Relaxed structures from a DFT study of B on Ge's site in GeSi3 (P-4m2)

They can include metastable forms and reference structures, such as a clean host or a free molecule. Learned potentials proposed many of the starting structures, and made any amorphous part.

A periodic cell (BGe11Si36, charge -1), relaxed in r2SCAN:
48
Lattice="-3.8855 -7.7711 -5.4926 3.8855 -7.7711 5.4926 -7.7711 3.8855 5.4926" pbc="T T T"
Si -2.001 -9.688 -2.814
Si -5.782 -5.855 -2.815
Si -2.005 -5.867 -2.817
Si -1.955 -3.915 -1.451
Si -1.933 -11.628 -1.435
Si -5.841 -7.771 -1.43
Si -1.951 -7.78 -1.42
Si -5.853 -3.915 -1.445
Ge -3.868 -11.663 0.004
Ge 0.01 -11.712 0.016
Ge -3.905 -7.791 0.006
Ge -0.003 -7.773 0.011
Ge -7.846 -3.897 -0.047
Ge -3.902 -3.883 -0.019
Ge -0.017 -3.829 0.011
B -0.004 0 0.006
Si -0.012 -13.849 1.199
Si -0.006 -1.697 1.199
Si -3.911 -9.736 1.433
Si 0.034 -9.729 1.43
Si -7.78 -5.814 1.394
Si -3.883 -5.83 1.39
Si 0.034 -5.813 1.427
Si -7.776 -1.969 1.39
Si -3.882 -1.937 1.396
Si -1.936 -9.716 2.746
Si -5.828 -5.828 2.741
Si -1.932 -5.826 2.743
Si -5.831 -1.946 2.741
Si -1.89 -1.915 2.677
Si -5.86 -9.766 2.811
Si 1.979 -9.659 2.815
Si 1.979 -5.87 2.816
Si -5.819 -7.775 4.082
Si -1.895 -7.77 4.091
Si -5.822 -3.886 4.089
Si -1.91 -3.857 4.051
Si -5.849 0.003 4.078
Si -6.095 -11.659 4.269
Si 2.197 -7.761 4.28
Ge -3.862 -7.774 5.497
Ge 0.076 -7.753 5.497
Ge -3.861 -3.872 5.486
Ge -3.896 0.004 5.49
Si -3.879 -5.824 6.899
Si -0.024 -5.82 6.931
Si -3.883 -1.935 6.905
Si -1.977 -5.774 8.302

A periodic cell (BGe23Si72, charge -1), relaxed in r2SCAN:
96
Lattice="7.7711 0 -10.9852 3.8855 11.6566 -5.4926 7.7711 3.8855 10.9852" pbc="T T T"
Si 9.762 9.752 -13.788
Si 9.721 7.803 -12.421
Si 9.706 11.658 -12.396
Si 13.61 11.665 -12.394
Ge 7.773 3.803 -10.974
Ge 7.773 7.771 -10.986
Ge 11.652 7.771 -10.999
Ge 7.767 11.652 -10.979
Ge 11.658 11.658 -10.994
Si 7.768 1.692 -9.762
Si 7.771 5.788 -9.599
Si 11.651 5.825 -9.592
Si 11.649 9.713 -9.588
Si 15.568 13.615 -9.552
Si 7.74 9.717 -9.549
Si 5.875 1.907 -8.297
Si 9.661 1.91 -8.3
Si 9.707 5.821 -8.243
Si 9.707 9.709 -8.235
Si 13.593 9.715 -8.242
Si 5.794 9.761 -8.178
Si 5.836 3.853 -6.927
Si 9.693 3.855 -6.931
Si 5.816 7.772 -6.902
Si 9.715 7.761 -6.887
Si 13.599 7.771 -6.895
Si 9.658 11.655 -6.895
Si 13.583 11.656 -6.893
Si 5.574 11.656 -6.719
Ge 3.886 3.881 -5.493
Ge 7.765 3.882 -5.503
Ge 11.642 3.869 -5.509
Ge 7.762 7.775 -5.493
Ge 11.665 7.752 -5.473
Ge 3.886 7.855 -5.476
Ge 7.682 11.654 -5.51
Ge 11.621 11.658 -5.5
Ge 15.54 11.666 -5.497
Si 3.884 9.969 -4.267
Si 3.855 1.93 -4.062
Si 7.77 1.942 -4.091
Si 7.771 5.825 -4.095
Si 11.678 5.794 -4.068
Si 3.887 5.864 -4.109
Si 7.761 9.723 -4.089
Si 11.655 9.715 -4.091
Si 15.542 9.721 -4.093
Si 11.657 13.599 -4.089
Si 15.551 13.611 -4.089
Si 5.824 5.831 -2.753
Si 5.779 9.755 -2.804
Si 1.911 1.894 -2.687
Si 5.821 1.942 -2.748
Si 9.717 1.944 -2.745
Si 1.947 5.832 -2.75
Si 9.718 5.824 -2.748
Si 13.627 5.771 -2.694
Si 9.71 9.716 -2.75
Si 13.6 9.709 -2.745
Si 13.604 13.603 -2.748
Si 1.935 3.882 -1.41
Si 5.838 3.887 -1.403
Si 9.759 3.885 -1.399
Si 5.805 7.802 -1.447
Si 9.713 7.772 -1.407
Si 13.609 7.756 -1.411
Si 9.719 11.657 -1.399
Si 13.601 11.657 -1.406
Si 13.852 3.886 -1.225
Ge 3.885 3.876 -0.003
Ge 7.797 3.887 -0.003
Ge 11.741 3.884 -0.02
B 15.54 3.886 0
Ge 7.751 7.781 -0.025
Ge 11.661 7.762 -0.004
Ge 7.779 11.671 0.015
Ge 11.661 11.661 0.006
Si 3.875 1.928 1.403
Si 7.766 5.837 1.394
Si 11.666 5.814 1.401
Si 7.771 9.712 1.4
Si 11.654 9.707 1.399
Si 11.653 13.597 1.422
Si 5.823 1.941 2.742
Si 5.823 5.83 2.741
Si 9.716 5.831 2.738
Si 9.713 9.717 2.749
Si 13.6 9.708 2.742
Si 9.741 13.653 2.807
Si 5.827 3.883 4.086
Si 9.704 3.889 4.092
Si 9.711 7.77 4.088
Si 9.723 11.668 4.087
Ge 7.765 3.884 5.504
Ge 7.771 7.768 5.499
Si 7.771 5.828 6.911

A periodic cell (BGe11Si36, charge -1), relaxed in HSE06:
48
Lattice="-3.8855 -7.7711 -5.4926 3.8855 -7.7711 5.4926 -7.7711 3.8855 5.4926" pbc="T T T"
Si -1.995 -9.687 -2.812
Si -5.786 -5.857 -2.812
Si -1.995 -5.864 -2.814
Si -1.936 -11.63 -1.431
Si -5.84 -7.771 -1.423
Si -1.95 -7.779 -1.416
Si -5.855 -3.915 -1.441
Si -1.957 -3.913 -1.442
Ge -3.874 -11.659 0.001
Ge -3.903 -7.788 0.007
Ge 0 -7.773 0.007
Ge -7.845 -3.901 -0.041
Ge -3.906 -3.886 -0.018
Ge -0.015 -3.832 0.01
B -0.005 0.002 0.004
Si -0.008 -13.844 1.205
Si -0.007 -1.699 1.203
Si -3.909 -9.734 1.429
Si 0.028 -9.729 1.425
Si -7.777 -5.819 1.392
Si -3.882 -5.83 1.39
Si 0.031 -5.816 1.424
Si -7.772 -1.968 1.384
Si -3.883 -1.941 1.391
Si -1.938 -9.716 2.748
Si -5.827 -5.827 2.742
Si -1.932 -5.827 2.746
Si -5.83 -1.944 2.74
Si -1.897 -1.911 2.68
Si -5.859 -9.762 2.809
Si 1.977 -9.666 2.807
Si 1.98 -5.866 2.811
Si -5.818 -7.774 4.084
Si -1.896 -7.771 4.097
Si -5.821 -3.885 4.089
Si -1.915 -3.857 4.054
Si -5.848 0.002 4.081
Si -6.089 -11.66 4.266
Si 2.19 -7.764 4.275
Ge -7.761 -7.826 5.504
Ge -3.863 -7.772 5.497
Ge 0.074 -7.755 5.501
Ge -3.864 -3.872 5.486
Ge -3.896 0.003 5.489
Si -3.876 -5.823 6.896
Si -0.022 -5.816 6.923
Si -3.881 -1.934 6.9
Si -1.974 -5.779 8.299

A periodic cell (BGe11Si36, net moment 1 μB), relaxed in HSE06:
48
Lattice="-3.8855 -7.7711 -5.4926 3.8855 -7.7711 5.4926 -7.7711 3.8855 5.4926" pbc="T T T"
Si -1.996 -9.687 -2.818
Si -5.784 -5.859 -2.818
Si -1.997 -5.866 -2.819
Si -1.934 -11.629 -1.421
Si -5.84 -7.772 -1.416
Si -1.949 -7.78 -1.408
Si -5.857 -3.919 -1.435
Si -1.956 -3.914 -1.434
Ge -7.846 -3.9 -0.052
Ge -3.901 -7.789 -0.001
Ge 0.001 -7.772 0
Ge -3.907 -3.886 -0.027
Ge -0.014 -3.834 0.006
Si -0.008 -13.849 1.212
Si -0.007 -1.695 1.209
Si -3.906 -9.736 1.437
Si 0.025 -9.726 1.432
Si -7.778 -5.818 1.403
Si -3.883 -5.83 1.399
Si 0.029 -5.816 1.43
Si -7.774 -1.971 1.395
Si -3.883 -1.939 1.399
Si -1.937 -9.716 2.745
Si -5.826 -5.83 2.738
Si -1.932 -5.828 2.74
Si -5.83 -1.943 2.734
Si -1.895 -1.909 2.673
Si -5.855 -9.764 2.801
Si 1.974 -9.664 2.801
Si 1.977 -5.867 2.803
Si -5.819 -7.777 4.095
Si -1.895 -7.77 4.103
Si -5.823 -3.885 4.094
Si -1.917 -3.855 4.057
Si -5.85 0.004 4.089
Si -6.087 -11.661 4.271
Si 2.189 -7.764 4.28
Ge -7.76 -7.823 5.503
Ge -3.861 -7.774 5.49
Ge 0.077 -7.754 5.489
Ge -3.865 -3.871 5.475
Ge 0.011 -3.888 5.483
Ge -3.896 0.004 5.48
Si -3.879 -5.822 6.906
Si -0.02 -5.817 6.93
Si -3.882 -1.935 6.912
Si -1.971 -5.776 8.289
B -3.889 -3.883 10.978

A periodic cell (BGe11Si36, charge -1), relaxed in DD-RSH-CAM:
48
Lattice="-3.8855 -7.7711 -5.4926 3.8855 -7.7711 5.4926 -7.7711 3.8855 5.4926" pbc="T T T"
Si -2.001 -9.688 -2.814
Si -5.782 -5.855 -2.815
Si -2.005 -5.867 -2.817
Si -1.955 -3.915 -1.451
Si -1.933 -11.628 -1.435
Si -5.841 -7.771 -1.43
Si -1.951 -7.78 -1.42
Si -5.853 -3.915 -1.445
Ge -3.868 -11.663 0.004
Ge 0.01 -11.712 0.016
Ge -3.905 -7.791 0.006
Ge -0.003 -7.773 0.011
Ge -7.846 -3.897 -0.047
Ge -3.902 -3.883 -0.019
Ge -0.017 -3.829 0.011
B -0.004 0 0.006
Si -0.012 -13.849 1.199
Si -0.006 -1.697 1.199
Si -3.911 -9.736 1.433
Si 0.034 -9.729 1.43
Si -7.78 -5.814 1.394
Si -3.883 -5.83 1.39
Si 0.034 -5.813 1.427
Si -7.776 -1.969 1.39
Si -3.882 -1.937 1.396
Si -1.936 -9.716 2.746
Si -5.828 -5.828 2.741
Si -1.932 -5.826 2.743
Si -5.831 -1.946 2.741
Si -1.89 -1.915 2.677
Si -5.86 -9.766 2.811
Si 1.979 -9.659 2.815
Si 1.979 -5.87 2.816
Si -5.819 -7.775 4.082
Si -1.895 -7.77 4.091
Si -5.822 -3.886 4.089
Si -1.91 -3.857 4.051
Si -5.849 0.003 4.078
Si -6.095 -11.659 4.269
Si 2.197 -7.761 4.28
Ge -3.862 -7.774 5.497
Ge 0.076 -7.753 5.497
Ge -3.861 -3.872 5.486
Ge -3.896 0.004 5.49
Si -3.879 -5.824 6.899
Si -0.024 -5.82 6.931
Si -3.883 -1.935 6.905
Si -1.977 -5.774 8.302

A periodic cell (BGe11Si36, net moment 1 μB), relaxed in DD-RSH-CAM:
48
Lattice="-3.8855 -7.7711 -5.4926 3.8855 -7.7711 5.4926 -7.7711 3.8855 5.4926" pbc="T T T"
Si -2 -9.687 -2.821
Si -5.782 -5.856 -2.822
Si -2.003 -5.868 -2.823
Si -1.932 -11.628 -1.427
Si -5.842 -7.771 -1.425
Si -1.951 -7.781 -1.411
Si -5.853 -3.918 -1.44
Si -1.956 -3.916 -1.442
Ge -7.845 -3.898 -0.059
Ge -3.869 -11.663 -0.005
Ge 0.009 -11.711 0.012
Ge -3.904 -7.791 -0.002
Ge -0.002 -7.773 0.005
Ge -3.904 -3.884 -0.026
Ge -0.018 -3.83 0.006
Si -0.011 -13.853 1.209
Si -0.005 -1.692 1.205
Si -3.912 -9.736 1.442
Si 0.032 -9.729 1.437
Si -7.78 -5.814 1.403
Si -3.884 -5.83 1.401
Si 0.033 -5.814 1.432
Si -7.776 -1.972 1.398
Si -3.883 -1.936 1.403
Si -1.936 -9.716 2.74
Si -5.828 -5.828 2.737
Si -1.931 -5.827 2.738
Si -5.831 -1.946 2.736
Si -1.89 -1.913 2.669
Si -5.858 -9.766 2.805
Si 1.978 -9.658 2.807
Si 1.977 -5.871 2.807
Si -5.82 -7.775 4.091
Si -1.895 -7.77 4.097
Si -5.823 -3.886 4.096
Si -1.911 -3.855 4.055
Si -5.851 0.003 4.086
Si -6.092 -11.66 4.274
Si 2.195 -7.761 4.284
Ge -3.86 -7.775 5.489
Ge 0.079 -7.752 5.486
B 3.883 -7.768 5.49
Ge -3.859 -3.871 5.476
Ge -3.896 0.005 5.48
Si -3.879 -5.823 6.908
Si -0.026 -5.821 6.938
Si -3.884 -1.935 6.914
Si -1.975 -5.773 8.296
